Relaxed structures from a DFT study of an adlayer of (CH3)3CN on Si-terminated NbSi2(10-12)

They can include metastable forms and reference structures, such as a clean host or a free molecule. Learned potentials proposed many of the starting structures, and made any amorphous part.

A slab (C4H9NNb36Si80), relaxed in rev-vdW-DF2 with the first 60 atoms held:
130
Lattice="14.3393 0 0 -1.4309 14.2677 0 0 0 27.5" pbc="T T F"
Si 10.837 1.617 6
Si 6.56 2.243 6.037
Si -0.275 5.184 6
Si 9.787 5.81 6.037
Si 2.952 8.751 6
Si 13.014 9.377 6.037
Si 6.179 12.318 6
Si 1.902 12.944 6.037
Si 13.782 0.504 6.487
Si 2.67 4.071 6.487
Si 5.897 7.638 6.487
Si 9.124 11.205 6.487
Nb 8.364 0.541 6.881
Si 4.105 1.081 6.863
Nb 11.592 4.108 6.881
Si 7.332 4.648 6.863
Nb 0.479 7.675 6.881
Si 10.559 8.215 6.863
Nb 3.706 11.241 6.881
Si -0.553 11.782 6.863
Nb 0.284 2.986 7.313
Nb 3.511 6.553 7.313
Nb 6.738 10.12 7.313
Nb 9.965 13.687 7.313
Nb 1.702 0.082 7.744
Nb 4.929 3.648 7.744
Nb 8.156 7.215 7.744
Nb 11.384 10.782 7.744
Si 9.119 3.031 7.763
Si 12.346 6.598 7.763
Si 1.234 10.165 7.763
Si 4.461 13.732 7.763
Si 12.238 1.901 8.138
Si 1.126 5.468 8.138
Si 4.353 9.035 8.138
Si 7.58 12.602 8.138
Si 6.803 2.023 8.588
Si 2.526 2.649 8.626
Si 10.03 5.59 8.588
Si 5.753 6.216 8.626
Si 13.257 9.157 8.588
Si 8.981 9.783 8.626
Si 2.145 12.724 8.588
Si 12.208 13.35 8.626
Si 9.748 0.911 9.076
Si 12.975 4.478 9.076
Si 1.863 8.045 9.076
Si 5.09 11.611 9.076
Nb 4.331 0.947 9.47
Si 0.071 1.487 9.451
Nb 7.558 4.514 9.47
Si 3.298 5.054 9.451
Nb 10.785 8.081 9.47
Si 6.525 8.621 9.451
Nb -0.327 11.648 9.47
Si 9.753 12.188 9.451
Nb 10.589 3.393 9.901
Nb -0.523 6.959 9.901
Nb 2.704 10.526 9.901
Nb 5.931 14.093 9.901
Nb 12.002 0.492 10.293
Si 5.087 3.424 10.323
Nb 0.897 4.061 10.299
Si 8.31 6.992 10.323
Nb 4.122 7.626 10.306
Si 11.533 10.554 10.324
Nb 7.352 11.195 10.312
Si 0.429 14.129 10.345
Si 8.221 2.303 10.707
Si 11.449 5.867 10.705
Si 0.337 9.431 10.703
Si 3.571 12.996 10.705
Si 2.74 2.439 11.236
Si 12.854 3.032 11.156
Si 1.723 6.629 11.175
Si 4.952 10.206 11.186
Si 12.403 13.134 11.221
Si 8.179 13.767 11.179
Si 5.953 5.994 11.253
Si 9.175 9.558 11.25
Si 5.707 1.303 11.695
Si 8.935 4.892 11.703
Si 12.16 8.443 11.7
Si 1.063 12.026 11.688
Nb 3.534 4.952 12.039
Nb 6.759 8.513 12.038
Nb 9.988 12.081 12.04
Nb 0.336 1.354 12.118
Si 10.465 1.9 12.22
Si 13.682 5.475 12.213
Si 2.582 9.032 12.204
Si 5.805 12.598 12.218
Nb 6.586 3.765 12.403
Nb 9.809 7.333 12.407
Nb 13.039 10.866 12.413
Nb 3.304 0.229 12.484
Si 12.253 0.244 12.909
Nb 7.958 0.886 12.856
Si 1.119 3.859 12.904
Nb 11.196 4.452 12.853
Si 4.382 7.364 12.945
Nb 0.078 8.025 12.862
Nb 3.307 11.59 12.86
Si 7.623 10.919 12.952
Si 4.264 2.653 13.183
Si 7.426 6.198 13.206
Si 10.645 9.756 13.2
Si -0.542 13.151 13.226
Si 12.871 2.673 13.566
Si 8.922 3.298 13.601
Si 1.727 6.209 13.58
Si 12.144 6.866 13.609
Si 4.912 9.73 13.579
Si 1.049 10.405 13.61
Si 8.141 13.303 13.573
Si 4.257 13.996 13.601
N 1.539 0.369 13.881
H 2.816 2.336 15.338
C 1.516 0.586 15.392
H 1.07 2.724 15.417
H 13.693 0.9 15.55
H 12.765 13.46 15.712
H 2.138 14.168 15.681
C 1.847 2.027 15.762
H 0.924 12.866 15.761
C 0.132 0.234 15.951
C 1.123 13.918 16.025
H 1.919 2.114 16.857
H 0.135 0.339 17.046
H 1.094 14.009 17.121

A slab (C4H9NNb36Si80), relaxed in rev-vdW-DF2 with the first 60 atoms held:
130
Lattice="14.3393 0 0 -1.4309 14.2677 0 0 0 27.5" pbc="T T F"
Si 10.837 1.617 6
Si 6.56 2.243 6.037
Si -0.275 5.184 6
Si 9.787 5.81 6.037
Si 2.952 8.751 6
Si 13.014 9.377 6.037
Si 6.179 12.318 6
Si 1.902 12.944 6.037
Si 13.782 0.504 6.487
Si 2.67 4.071 6.487
Si 5.897 7.638 6.487
Si 9.124 11.205 6.487
Nb 8.364 0.541 6.881
Si 4.105 1.081 6.863
Nb 11.592 4.108 6.881
Si 7.332 4.648 6.863
Nb 0.479 7.675 6.881
Si 10.559 8.215 6.863
Nb 3.706 11.241 6.881
Si -0.553 11.782 6.863
Nb 0.284 2.986 7.313
Nb 3.511 6.553 7.313
Nb 6.738 10.12 7.313
Nb 9.965 13.687 7.313
Nb 1.702 0.082 7.744
Nb 4.929 3.648 7.744
Nb 8.156 7.215 7.744
Nb 11.384 10.782 7.744
Si 9.119 3.031 7.763
Si 12.346 6.598 7.763
Si 1.234 10.165 7.763
Si 4.461 13.732 7.763
Si 12.238 1.901 8.138
Si 1.126 5.468 8.138
Si 4.353 9.035 8.138
Si 7.58 12.602 8.138
Si 6.803 2.023 8.588
Si 2.526 2.649 8.626
Si 10.03 5.59 8.588
Si 5.753 6.216 8.626
Si 13.257 9.157 8.588
Si 8.981 9.783 8.626
Si 2.145 12.724 8.588
Si 12.208 13.35 8.626
Si 9.748 0.911 9.076
Si 12.975 4.478 9.076
Si 1.863 8.045 9.076
Si 5.09 11.611 9.076
Nb 4.331 0.947 9.47
Si 0.071 1.487 9.451
Nb 7.558 4.514 9.47
Si 3.298 5.054 9.451
Nb 10.785 8.081 9.47
Si 6.525 8.621 9.451
Nb -0.327 11.648 9.47
Si 9.753 12.188 9.451
Nb 10.589 3.393 9.901
Nb -0.523 6.959 9.901
Nb 2.704 10.526 9.901
Nb 5.931 14.093 9.901
Nb 12.002 0.492 10.293
Si 5.087 3.424 10.323
Nb 0.897 4.061 10.298
Si 8.31 6.992 10.323
Nb 4.122 7.626 10.306
Si 11.533 10.554 10.324
Nb 7.352 11.195 10.312
Si 0.429 14.129 10.345
Si 8.221 2.303 10.707
Si 11.449 5.867 10.705
Si 0.337 9.431 10.703
Si 3.571 12.996 10.705
Si 2.741 2.44 11.236
Si 12.854 3.032 11.157
Si 1.723 6.629 11.175
Si 4.952 10.206 11.185
Si 12.404 13.133 11.22
Si 8.18 13.768 11.179
Si 5.953 5.993 11.253
Si 9.174 9.558 11.25
Si 5.706 1.304 11.696
Si 8.935 4.892 11.703
Si 12.16 8.444 11.7
Si 1.063 12.027 11.688
Nb 3.533 4.952 12.039
Nb 6.759 8.513 12.038
Nb 9.988 12.08 12.04
Nb 0.336 1.354 12.118
Si 10.466 1.9 12.22
Si 13.682 5.475 12.213
Si 2.581 9.032 12.204
Si 5.806 12.598 12.217
Nb 6.586 3.765 12.403
Nb 9.809 7.333 12.408
Nb 13.039 10.866 12.413
Nb 3.304 0.23 12.484
Si 12.253 0.243 12.909
Nb 7.958 0.886 12.856
Si 1.118 3.859 12.903
Nb 11.196 4.452 12.853
Si 4.382 7.364 12.945
Nb 0.078 8.025 12.862
Nb 3.308 11.59 12.859
Si 7.623 10.918 12.952
Si 4.263 2.653 13.185
Si 7.426 6.197 13.206
Si 10.644 9.756 13.201
Si -0.543 13.151 13.226
Si 12.869 2.672 13.568
Si 8.922 3.297 13.601
Si 1.727 6.21 13.58
Si 12.144 6.866 13.609
Si 4.913 9.73 13.579
Si 1.049 10.406 13.611
Si 8.14 13.303 13.573
Si 4.258 13.994 13.6
N 1.537 0.37 13.879
H 2.729 2.402 15.294
C 1.517 0.591 15.389
H 0.97 2.706 15.432
H 13.682 0.804 15.542
H 3.599 0.006 15.68
H 1.02 12.913 15.749
H 12.835 13.394 15.743
C 1.79 2.048 15.75
C 0.152 0.185 15.957
C 1.167 13.971 16.019
H 1.895 2.138 16.842
H 0.15 0.315 17.05
H 1.131 14.057 17.115

A slab (C4H9NNb36Si80), relaxed in rev-vdW-DF2 with the first 60 atoms held:
130
Lattice="14.3393 0 0 -1.4309 14.2677 0 0 0 27.5" pbc="T T F"
Si 10.837 1.617 6
Si 6.56 2.243 6.037
Si -0.275 5.184 6
Si 9.787 5.81 6.037
Si 2.952 8.751 6
Si 13.014 9.377 6.037
Si 6.179 12.318 6
Si 1.902 12.944 6.037
Si 13.782 0.504 6.487
Si 2.67 4.071 6.487
Si 5.897 7.638 6.487
Si 9.124 11.205 6.487
Nb 8.364 0.541 6.881
Si 4.105 1.081 6.863
Nb 11.592 4.108 6.881
Si 7.332 4.648 6.863
Nb 0.479 7.675 6.881
Si 10.559 8.215 6.863
Nb 3.706 11.241 6.881
Si -0.553 11.782 6.863
Nb 0.284 2.986 7.313
Nb 3.511 6.553 7.313
Nb 6.738 10.12 7.313
Nb 9.965 13.687 7.313
Nb 1.702 0.082 7.744
Nb 4.929 3.648 7.744
Nb 8.156 7.215 7.744
Nb 11.384 10.782 7.744
Si 9.119 3.031 7.763
Si 12.346 6.598 7.763
Si 1.234 10.165 7.763
Si 4.461 13.732 7.763
Si 12.238 1.901 8.138
Si 1.126 5.468 8.138
Si 4.353 9.035 8.138
Si 7.58 12.602 8.138
Si 6.803 2.023 8.588
Si 2.526 2.649 8.626
Si 10.03 5.59 8.588
Si 5.753 6.216 8.626
Si 13.257 9.157 8.588
Si 8.981 9.783 8.626
Si 2.145 12.724 8.588
Si 12.208 13.35 8.626
Si 9.748 0.911 9.076
Si 12.975 4.478 9.076
Si 1.863 8.045 9.076
Si 5.09 11.611 9.076
Nb 4.331 0.947 9.47
Si 0.071 1.487 9.451
Nb 7.558 4.514 9.47
Si 3.298 5.054 9.451
Nb 10.785 8.081 9.47
Si 6.525 8.621 9.451
Nb -0.327 11.648 9.47
Si 9.753 12.188 9.451
Nb 10.589 3.393 9.901
Nb -0.523 6.959 9.901
Nb 2.704 10.526 9.901
Nb 5.931 14.093 9.901
Nb 12.008 0.495 10.309
Si 5.079 3.432 10.321
Nb 0.896 4.059 10.314
Si 8.31 6.996 10.323
Nb 4.122 7.627 10.309
Si 11.539 10.554 10.32
Nb 7.349 11.194 10.313
Si 0.444 14.128 10.338
Si 8.223 2.306 10.704
Si 11.447 5.873 10.71
Si 0.332 9.433 10.705
Si 3.558 13.005 10.732
Si 2.739 2.413 11.235
Si 12.839 3.073 11.185
Si 5.957 5.993 11.246
Si 1.724 6.638 11.184
Si 4.949 10.199 11.189
Si 12.394 13.121 11.22
Si 8.183 13.77 11.176
Si 9.174 9.563 11.257
Si 5.689 1.333 11.705
Si 8.931 4.897 11.705
Si 12.159 8.456 11.706
Si 1.037 12.018 11.691
Nb 0.309 1.379 12.035
Nb 3.537 4.949 12.03
Nb 6.759 8.517 12.037
Nb 9.993 12.083 12.035
Si 10.475 1.91 12.214
Si 13.69 5.462 12.208
Si 2.592 9.025 12.216
Si 5.793 12.584 12.164
Nb 6.578 3.767 12.412
Nb 9.806 7.336 12.408
Nb 13.033 10.897 12.402
Nb 3.356 0.188 12.517
Si 12.277 0.229 12.945
Nb 7.997 0.913 12.862
Nb 11.193 4.456 12.861
Si 4.404 7.345 12.948
Nb 0.077 8.009 12.858
Nb 3.271 11.612 12.902
Si 1.177 3.771 12.953
Si 7.606 10.948 12.961
Si 4.156 2.676 13.212
Si 7.414 6.208 13.21
Si 10.65 9.77 13.205
Si -0.527 13.337 13.181
Si 12.796 2.598 13.582
Si 8.924 3.311 13.597
Si 1.672 6.138 13.575
Si 12.148 6.859 13.601
Si 4.892 9.719 13.581
Si 1.015 10.379 13.572
Si 8.207 13.337 13.575
Si 4.435 14.058 13.617
N 2.968 13.374 14.274
H 1.069 12.004 15.719
H 0.581 13.723 15.706
C 2.737 13.409 15.776
H 3.731 1.28 15.855
H 5.453 0.882 16.107
H 3.538 11.401 16.073
C 1.306 13.003 16.114
H 4.76 12.696 16.187
C 4.42 0.555 16.313
C 3.718 12.427 16.428
H 1.179 12.975 17.207
H 4.27 0.573 17.402
H 3.604 12.444 17.522

A slab (C4H9NNb36Si80), relaxed in rev-vdW-DF2 with the first 60 atoms held:
130
Lattice="14.3393 0 0 -1.4309 14.2677 0 0 0 27.5" pbc="T T F"
Si 10.837 1.617 6
Si 6.56 2.243 6.037
Si -0.275 5.184 6
Si 9.787 5.81 6.037
Si 2.952 8.751 6
Si 13.014 9.377 6.037
Si 6.179 12.318 6
Si 1.902 12.944 6.037
Si 13.782 0.504 6.487
Si 2.67 4.071 6.487
Si 5.897 7.638 6.487
Si 9.124 11.205 6.487
Nb 8.364 0.541 6.881
Si 4.105 1.081 6.863
Nb 11.592 4.108 6.881
Si 7.332 4.648 6.863
Nb 0.479 7.675 6.881
Si 10.559 8.215 6.863
Nb 3.706 11.241 6.881
Si -0.553 11.782 6.863
Nb 0.284 2.986 7.313
Nb 3.511 6.553 7.313
Nb 6.738 10.12 7.313
Nb 9.965 13.687 7.313
Nb 1.702 0.082 7.744
Nb 4.929 3.648 7.744
Nb 8.156 7.215 7.744
Nb 11.384 10.782 7.744
Si 9.119 3.031 7.763
Si 12.346 6.598 7.763
Si 1.234 10.165 7.763
Si 4.461 13.732 7.763
Si 12.238 1.901 8.138
Si 1.126 5.468 8.138
Si 4.353 9.035 8.138
Si 7.58 12.602 8.138
Si 6.803 2.023 8.588
Si 2.526 2.649 8.626
Si 10.03 5.59 8.588
Si 5.753 6.216 8.626
Si 13.257 9.157 8.588
Si 8.981 9.783 8.626
Si 2.145 12.724 8.588
Si 12.208 13.35 8.626
Si 9.748 0.911 9.076
Si 12.975 4.478 9.076
Si 1.863 8.045 9.076
Si 5.09 11.611 9.076
Nb 4.331 0.947 9.47
Si 0.071 1.487 9.451
Nb 7.558 4.514 9.47
Si 3.298 5.054 9.451
Nb 10.785 8.081 9.47
Si 6.525 8.621 9.451
Nb -0.327 11.648 9.47
Si 9.753 12.188 9.451
Nb 10.589 3.393 9.901
Nb -0.523 6.959 9.901
Nb 2.704 10.526 9.901
Nb 5.931 14.093 9.901
Nb 12.008 0.497 10.307
Si 5.087 3.428 10.322
Nb 0.896 4.068 10.31
Si 8.3 7.002 10.332
Nb 4.12 7.631 10.303
Si 11.536 10.557 10.322
Nb 7.344 11.182 10.331
Si 0.431 14.129 10.32
Si 8.226 2.299 10.71
Si 11.451 5.865 10.706
Si 0.341 9.431 10.706
Si 3.555 13.002 10.7
Si 12.841 3.07 11.171
Si 1.723 6.635 11.174
Si 9.181 9.55 11.246
Si 4.943 10.184 11.177
Si 12.409 13.127 11.241
Si 8.176 13.751 11.157
Si 2.718 2.433 11.259
Si 5.947 6.014 11.269
Si 5.697 1.329 11.708
Si 8.937 4.89 11.696
Si 12.191 8.437 11.671
Si 1.043 12.03 11.701
Nb 0.295 1.379 12.046
Nb 3.535 4.955 12.039
Nb 9.989 12.082 12.049
Nb 6.755 8.526 12.057
Si 10.475 1.926 12.215
Si 13.695 5.47 12.227
Si 2.522 9.025 12.17
Si 5.734 12.656 12.186
Nb 3.353 0.204 12.407
Nb 6.586 3.769 12.401
Nb 9.836 7.323 12.399
Nb 13.048 10.899 12.398
Si 12.29 0.304 12.932
Nb 7.96 0.913 12.87
Si 1.17 3.827 12.942
Nb 11.189 4.463 12.865
Si 4.347 7.464 12.947
Nb 0.077 8.026 12.867
Si 7.634 11.235 12.947
Nb 3.287 11.606 12.851
Si 10.741 9.763 13.144
Si 4.198 2.639 13.21
Si 7.45 6.188 13.205
Si -0.468 13.332 13.206
Si 12.897 2.72 13.583
Si 8.914 3.316 13.613
Si 1.771 6.246 13.582
Si 12.143 6.88 13.608
Si 4.99 9.837 13.588
Si 1.042 10.431 13.615
Si 8.493 13.708 13.577
Si 4.247 14.024 13.637
N 6.809 9.978 13.953
H 8.883 8.614 15.204
H 9.216 10.366 15.348
H 6.495 7.737 15.537
C 7.101 9.838 15.458
C 8.575 9.545 15.704
H 7.301 11.998 15.749
C 6.272 8.689 16.041
H 5.187 8.882 15.969
H 5.643 11.387 15.981
C 6.707 11.155 16.14
H 8.751 9.429 16.784
H 6.511 8.58 17.109
H 6.889 11.086 17.223

A slab (C4H9NNb36Si80), relaxed in rev-vdW-DF2 with the first 60 atoms held:
130
Lattice="14.3393 0 0 -1.4309 14.2677 0 0 0 27.5" pbc="T T F"
Si 10.837 1.617 6
Si 6.56 2.243 6.037
Si -0.275 5.184 6
Si 9.787 5.81 6.037
Si 2.952 8.751 6
Si 13.014 9.377 6.037
Si 6.179 12.318 6
Si 1.902 12.944 6.037
Si 13.782 0.504 6.487
Si 2.67 4.071 6.487
Si 5.897 7.638 6.487
Si 9.124 11.205 6.487
Nb 8.364 0.541 6.881
Si 4.105 1.081 6.863
Nb 11.592 4.108 6.881
Si 7.332 4.648 6.863
Nb 0.479 7.675 6.881
Si 10.559 8.215 6.863
Nb 3.706 11.241 6.881
Si -0.553 11.782 6.863
Nb 0.284 2.986 7.313
Nb 3.511 6.553 7.313
Nb 6.738 10.12 7.313
Nb 9.965 13.687 7.313
Nb 1.702 0.082 7.744
Nb 4.929 3.648 7.744
Nb 8.156 7.215 7.744
Nb 11.384 10.782 7.744
Si 9.119 3.031 7.763
Si 12.346 6.598 7.763
Si 1.234 10.165 7.763
Si 4.461 13.732 7.763
Si 12.238 1.901 8.138
Si 1.126 5.468 8.138
Si 4.353 9.035 8.138
Si 7.58 12.602 8.138
Si 6.803 2.023 8.588
Si 2.526 2.649 8.626
Si 10.03 5.59 8.588
Si 5.753 6.216 8.626
Si 13.257 9.157 8.588
Si 8.981 9.783 8.626
Si 2.145 12.724 8.588
Si 12.208 13.35 8.626
Si 9.748 0.911 9.076
Si 12.975 4.478 9.076
Si 1.863 8.045 9.076
Si 5.09 11.611 9.076
Nb 4.331 0.947 9.47
Si 0.071 1.487 9.451
Nb 7.558 4.514 9.47
Si 3.298 5.054 9.451
Nb 10.785 8.081 9.47
Si 6.525 8.621 9.451
Nb -0.327 11.648 9.47
Si 9.753 12.188 9.451
Nb 10.589 3.393 9.901
Nb -0.523 6.959 9.901
Nb 2.704 10.526 9.901
Nb 5.931 14.093 9.901
Nb 12.005 0.496 10.308
Si 5.076 3.428 10.312
Nb 0.893 4.064 10.312
Si 8.311 7.004 10.317
Nb 4.131 7.625 10.305
Si 11.539 10.565 10.323
Nb 7.348 11.197 10.311
Si 0.427 14.127 10.323
Si 8.221 2.297 10.703
Si 11.454 5.865 10.709
Si 0.338 9.44 10.708
Si 3.569 13.003 10.71
Si 2.722 2.429 11.242
Si 12.838 3.072 11.193
Si 1.723 6.642 11.181
Si 4.954 10.197 11.178
Si 8.174 13.773 11.188
Si 5.96 5.989 11.316
Si 9.174 9.567 11.255
Si 12.403 13.133 11.256
Si 5.713 1.331 11.691
Si 8.956 4.868 11.654
Si 12.172 8.471 11.701
Si 1.053 12.029 11.702
Nb 0.313 1.385 12.041
Nb 3.528 4.955 12.032
Nb 9.982 12.083 12.039
Nb 6.758 8.509 12.052
Si 10.473 1.891 12.189
Si 13.696 5.462 12.218
Si 2.57 9.045 12.215
Si 5.807 12.612 12.228
Nb 3.369 0.204 12.397
Nb 6.582 3.74 12.436
Nb 9.835 7.34 12.379
Nb 13.04 10.909 12.406
Si 12.277 0.225 12.934
Nb 7.975 0.937 12.868
Nb 11.192 4.456 12.878
Si 4.346 7.387 12.929
Nb 0.082 8.026 12.861
Si 7.613 10.943 12.948
Nb 3.31 11.601 12.868
Si 1.171 3.791 12.954
Si 4.167 2.634 13.206
Si 7.582 6.214 13.223
Si 10.654 9.769 13.203
Si -0.455 13.338 13.204
Si 12.804 2.6 13.589
Si 1.684 6.163 13.578
Si 12.155 6.857 13.59
Si 4.96 9.783 13.585
Si 1.036 10.442 13.606
Si 8.152 13.334 13.589
Si 4.282 14.022 13.616
Si 8.823 3.492 13.719
N 7.433 4.766 14.281
H 4.923 5.082 15.321
H 5.824 6.609 15.542
H 6.111 2.836 15.715
C 7.045 4.81 15.739
C 5.726 5.569 15.894
H 8.291 6.563 16.119
H 7.822 2.817 16.21
C 6.881 3.388 16.277
H 9.121 5.009 16.387
C 8.161 5.537 16.5
H 5.431 5.598 16.954
H 6.585 3.424 17.335
H 7.919 5.597 17.572

A slab (Nb36Si80), relaxed in rev-vdW-DF2 with the first 60 atoms held:
116
Lattice="14.3393 0 0 -1.4309 14.2677 0 0 0 20" pbc="T T F"
Si 10.837 1.617 6
Si 6.56 2.243 6.037
Si -0.275 5.184 6
Si 9.787 5.81 6.037
Si 2.952 8.751 6
Si 13.014 9.377 6.037
Si 6.179 12.318 6
Si 1.902 12.944 6.037
Si 13.782 0.504 6.487
Si 2.67 4.071 6.487
Si 5.897 7.638 6.487
Si 9.124 11.205 6.487
Nb 8.364 0.541 6.881
Si 4.105 1.081 6.863
Nb 11.592 4.108 6.881
Si 7.332 4.648 6.863
Nb 0.479 7.675 6.881
Si 10.559 8.215 6.863
Nb 3.706 11.241 6.881
Si -0.553 11.782 6.863
Nb 0.284 2.986 7.313
Nb 3.511 6.553 7.313
Nb 6.738 10.12 7.313
Nb 9.965 13.687 7.313
Nb 1.702 0.082 7.744
Nb 4.929 3.648 7.744
Nb 8.156 7.215 7.744
Nb 11.384 10.782 7.744
Si 9.119 3.031 7.763
Si 12.346 6.598 7.763
Si 1.234 10.165 7.763
Si 4.461 13.732 7.763
Si 12.238 1.901 8.138
Si 1.126 5.468 8.138
Si 4.353 9.035 8.138
Si 7.58 12.602 8.138
Si 6.803 2.023 8.588
Si 2.526 2.649 8.626
Si 10.03 5.59 8.588
Si 5.753 6.216 8.626
Si 13.257 9.157 8.588
Si 8.981 9.783 8.626
Si 2.145 12.724 8.588
Si 12.208 13.35 8.626
Si 9.748 0.911 9.076
Si 12.975 4.478 9.076
Si 1.863 8.045 9.076
Si 5.09 11.611 9.076
Nb 4.331 0.947 9.47
Si 0.071 1.487 9.451
Nb 7.558 4.514 9.47
Si 3.298 5.054 9.451
Nb 10.785 8.081 9.47
Si 6.525 8.621 9.451
Nb -0.327 11.648 9.47
Si 9.753 12.188 9.451
Nb 10.589 3.393 9.901
Nb -0.523 6.959 9.901
Nb 2.704 10.526 9.901
Nb 5.931 14.093 9.901
Nb 12.007 0.494 10.309
Si 5.084 3.427 10.324
Nb 0.895 4.061 10.309
Si 8.311 6.994 10.323
Nb 4.122 7.629 10.309
Si 11.538 10.561 10.323
Nb 7.349 11.196 10.309
Si 0.426 14.128 10.323
Si 8.221 2.305 10.711
Si 11.448 5.872 10.711
Si 0.336 9.439 10.711
Si 3.564 13.006 10.711
Si 12.835 3.071 11.183
Si 1.723 6.638 11.183
Si 4.951 10.206 11.185
Si 8.177 13.772 11.183
Si 2.723 2.429 11.255
Si 5.95 5.996 11.254
Si 9.178 9.563 11.255
Si 12.404 13.129 11.255
Si 5.708 1.326 11.706
Si 8.935 4.893 11.705
Si 12.163 8.46 11.705
Si 1.051 12.027 11.705
Nb 0.306 1.384 12.035
Nb 3.533 4.951 12.036
Nb 6.761 8.517 12.035
Nb 9.988 12.085 12.035
Si 10.462 1.9 12.216
Si 13.69 5.467 12.216
Si 2.577 9.034 12.216
Si 5.805 12.601 12.216
Nb 3.356 0.203 12.407
Nb 6.583 3.771 12.407
Nb 9.81 7.337 12.407
Nb 13.038 10.904 12.407
Si 12.27 0.228 12.946
Nb 7.964 0.889 12.863
Si 1.158 3.793 12.946
Nb 11.192 4.455 12.863
Si 4.386 7.36 12.947
Nb 0.079 8.022 12.863
Si 7.613 10.927 12.947
Nb 3.306 11.589 12.863
Si 4.202 2.637 13.204
Si 7.428 6.204 13.204
Si 10.657 9.772 13.204
Si -0.455 13.338 13.204
Si 12.808 2.602 13.578
Si 8.92 3.298 13.602
Si 1.691 6.166 13.578
Si 12.147 6.865 13.603
Si 4.917 9.731 13.579
Si 1.034 10.432 13.603
Si 8.146 13.301 13.577
Si 4.262 13.998 13.603

A slab (C8H18N2Nb36Si80), relaxed in rev-vdW-DF2 with the first 60 atoms held:
144
Lattice="14.3393 0 0 -1.4309 14.2677 0 0 0 27.5" pbc="T T F"
Si 10.837 1.617 6
Si 6.56 2.243 6.037
Si -0.275 5.184 6
Si 9.787 5.81 6.037
Si 2.952 8.751 6
Si 13.014 9.377 6.037
Si 6.179 12.318 6
Si 1.902 12.944 6.037
Si 13.782 0.504 6.487
Si 2.67 4.071 6.487
Si 5.897 7.638 6.487
Si 9.124 11.205 6.487
Nb 8.364 0.541 6.881
Si 4.105 1.081 6.863
Nb 11.592 4.108 6.881
Si 7.332 4.648 6.863
Nb 0.479 7.675 6.881
Si 10.559 8.215 6.863
Nb 3.706 11.241 6.881
Si -0.553 11.782 6.863
Nb 0.284 2.986 7.313
Nb 3.511 6.553 7.313
Nb 6.738 10.12 7.313
Nb 9.965 13.687 7.313
Nb 1.702 0.082 7.744
Nb 4.929 3.648 7.744
Nb 8.156 7.215 7.744
Nb 11.384 10.782 7.744
Si 9.119 3.031 7.763
Si 12.346 6.598 7.763
Si 1.234 10.165 7.763
Si 4.461 13.732 7.763
Si 12.238 1.901 8.138
Si 1.126 5.468 8.138
Si 4.353 9.035 8.138
Si 7.58 12.602 8.138
Si 6.803 2.023 8.588
Si 2.526 2.649 8.626
Si 10.03 5.59 8.588
Si 5.753 6.216 8.626
Si 13.257 9.157 8.588
Si 8.981 9.783 8.626
Si 2.145 12.724 8.588
Si 12.208 13.35 8.626
Si 9.748 0.911 9.076
Si 12.975 4.478 9.076
Si 1.863 8.045 9.076
Si 5.09 11.611 9.076
Nb 4.331 0.947 9.47
Si 0.071 1.487 9.451
Nb 7.558 4.514 9.47
Si 3.298 5.054 9.451
Nb 10.785 8.081 9.47
Si 6.525 8.621 9.451
Nb -0.327 11.648 9.47
Si 9.753 12.188 9.451
Nb 10.589 3.393 9.901
Nb -0.523 6.959 9.901
Nb 2.704 10.526 9.901
Nb 5.931 14.093 9.901
Nb 12.003 0.49 10.29
Si 5.082 3.417 10.324
Nb 0.9 4.061 10.301
Si 8.314 6.994 10.344
Nb 4.117 7.624 10.29
Si 11.536 10.55 10.324
Nb 7.355 11.195 10.301
Si 0.429 14.127 10.344
Si 8.222 2.295 10.698
Si 11.459 5.856 10.698
Si 0.336 9.429 10.698
Si 3.574 12.989 10.698
Si 2.735 2.436 11.233
Si 12.855 3.033 11.158
Si 5.949 5.997 11.219
Si 1.726 6.626 11.17
Si 9.19 9.57 11.233
Si 4.97 10.167 11.158
Si 12.403 13.131 11.219
Si 8.18 13.76 11.17
Si 5.705 1.286 11.689
Si 8.95 4.89 11.685
Si 12.158 8.421 11.69
Si 1.064 12.024 11.685
Nb 3.533 4.949 12.045
Nb 9.987 12.083 12.044
Nb 0.333 1.35 12.121
Nb 6.787 8.484 12.12
Si 10.468 1.898 12.21
Si 13.684 5.471 12.217
Si 2.583 9.032 12.21
Si 5.799 12.605 12.217
Nb 6.589 3.727 12.411
Nb 13.043 10.861 12.411
Nb 3.304 0.225 12.483
Nb 9.758 7.359 12.483
Nb 11.197 4.454 12.85
Nb 3.312 11.588 12.85
Si 12.25 0.247 12.908
Nb 7.957 0.89 12.855
Si 1.129 3.853 12.91
Si 4.365 7.38 12.908
Nb 0.071 8.024 12.855
Si 7.582 10.987 12.909
Si 4.254 2.638 13.177
Si 7.344 6.015 13.221
Si 10.708 9.772 13.179
Si -0.542 13.148 13.22
Si 12.869 2.673 13.567
Si 8.936 3.273 13.609
Si 1.724 6.216 13.575
Si 12.141 6.861 13.606
Si 4.982 9.805 13.568
Si 1.051 10.406 13.609
Si 8.178 13.349 13.575
Si 4.255 13.996 13.607
N 1.539 0.363 13.882
N 7.992 7.498 13.882
H 2.812 2.33 15.338
H 9.215 9.505 15.316
C 1.517 0.576 15.392
H 1.065 2.714 15.42
C 7.971 7.715 15.391
H 7.46 9.839 15.428
H 13.693 0.881 15.546
H 5.8 7.961 15.543
H 6.357 6.273 15.732
H 10.043 7.094 15.682
H 12.772 13.444 15.713
H 2.142 14.169 15.686
C 1.844 2.019 15.764
H 8.872 5.754 15.753
C 8.264 9.166 15.758
H 0.936 12.86 15.753
C 0.134 0.22 15.951
C 9.037 6.81 16.023
C 6.598 7.327 15.955
C 1.127 13.911 16.024
H 1.918 2.103 16.859
H 8.354 9.253 16.852
H 0.136 0.327 17.045
H 6.597 7.448 17.049
H 9.002 6.896 17.119
H 1.093 13.998 17.121
